Relaxed point defects in CoGa2N3 (P-4m2)

Each is one defect in a periodic cell, named by the atoms that it adds and removes. Nearby atoms may have rearranged, and its site needn't be the most stable one. Unless it was free, the lattice is the bulk crystal's, which may come from another functional.

One N vacancy (Co16Ga32N47), relaxed in r2SCAN:
95
Lattice="-6.3511 -6.3511 0 9.4836 -3.1325 0 0 0 13.059" pbc="T T T"
N -3.251 -6.344 0.005
N -0.032 -6.319 0
N -3.176 -3.176 0
N 3.164 -3.165 0
N 6.383 -3.139 0.005
Co 3.198 -7.967 0.907
Co 0.001 -7.908 0.942
Co -3.223 -4.761 0.941
Co 3.162 -4.761 0.924
Co -0.029 -4.722 0.924
Co 6.356 -4.723 0.941
Co 3.132 -1.576 0.942
Co -0.065 -1.517 0.907
N 1.6 -7.927 1.997
N 4.702 -7.908 2.037
N -1.623 -4.747 2
N 1.566 -4.742 1.996
N 4.755 -4.737 2
N -1.569 -1.576 2.036
N 1.533 -1.557 1.997
N 4.742 -1.566 1.997
Ga -4.779 -6.358 3.144
Ga -1.607 -6.335 3.115
Ga 1.57 -6.33 3.105
Ga 4.725 -6.31 3.131
Ga -1.592 -3.174 3.131
Ga 1.562 -3.154 3.105
Ga 4.74 -3.149 3.115
Ga 7.912 -3.126 3.144
N -0.017 -6.331 4.249
N 3.15 -3.152 4.249
N -3.184 -6.342 4.265
N 3.142 -6.316 4.264
N -3.175 -3.176 4.267
N -0.009 -3.168 4.264
N 6.317 -3.141 4.265
N 0 0 4.29
Ga -0.029 -7.908 5.392
Ga 3.138 -7.894 5.404
Ga -3.177 -4.76 5.397
Ga -0.012 -4.753 5.391
Ga 3.144 -4.731 5.391
Ga 6.309 -4.724 5.397
Ga -0.005 -1.589 5.404
Ga 3.162 -1.576 5.392
N 1.55 -7.901 6.53
N -4.759 -4.759 6.53
N -1.593 -4.758 6.53
N 1.566 -4.742 6.53
N 4.725 -4.725 6.53
N -1.592 -1.592 6.53
N 1.583 -1.583 6.53
N 4.742 -1.566 6.529
Ga -4.762 -6.346 7.655
Ga -1.598 -6.339 7.668
Ga 1.557 -6.322 7.667
Ga 4.724 -6.309 7.662
Ga -1.591 -3.174 7.662
Ga 1.576 -3.162 7.667
Ga 4.731 -3.144 7.668
Ga 7.894 -3.138 7.655
N -3.183 -6.342 8.795
N -0.02 -6.334 8.81
N 3.141 -6.317 8.794
N -3.176 -3.175 8.792
N -0.009 -3.167 8.794
N 3.152 -3.15 8.81
N 6.316 -3.142 8.795
N 0 0 8.769
Ga 3.126 -7.912 9.915
Ga -3.177 -4.758 9.928
Ga -0.016 -4.744 9.944
Ga 3.149 -4.739 9.944
Ga 6.31 -4.725 9.928
Ga 0.006 -1.572 9.916
Ga -0.022 -7.921 9.954
Ga 3.154 -1.562 9.954
N -4.776 -4.782 11.022
N 7.908 -4.702 11.023
N 1.576 -7.95 11.062
N 4.737 -4.755 11.059
N -1.605 -4.728 11.059
N 1.566 -4.742 11.062
N 4.742 -1.566 11.063
N 1.557 -1.533 11.062
Co 1.556 -6.352 12.117
Co 4.723 -6.356 12.118
Co -1.629 -6.321 12.135
Co 4.761 -3.162 12.135
Co -1.591 -3.128 12.118
Co 1.576 -3.132 12.117
Co -4.834 -6.286 12.152
Co 7.967 -3.198 12.152
N 3.139 -6.383 13.054
N -0.007 -3.1 13.054
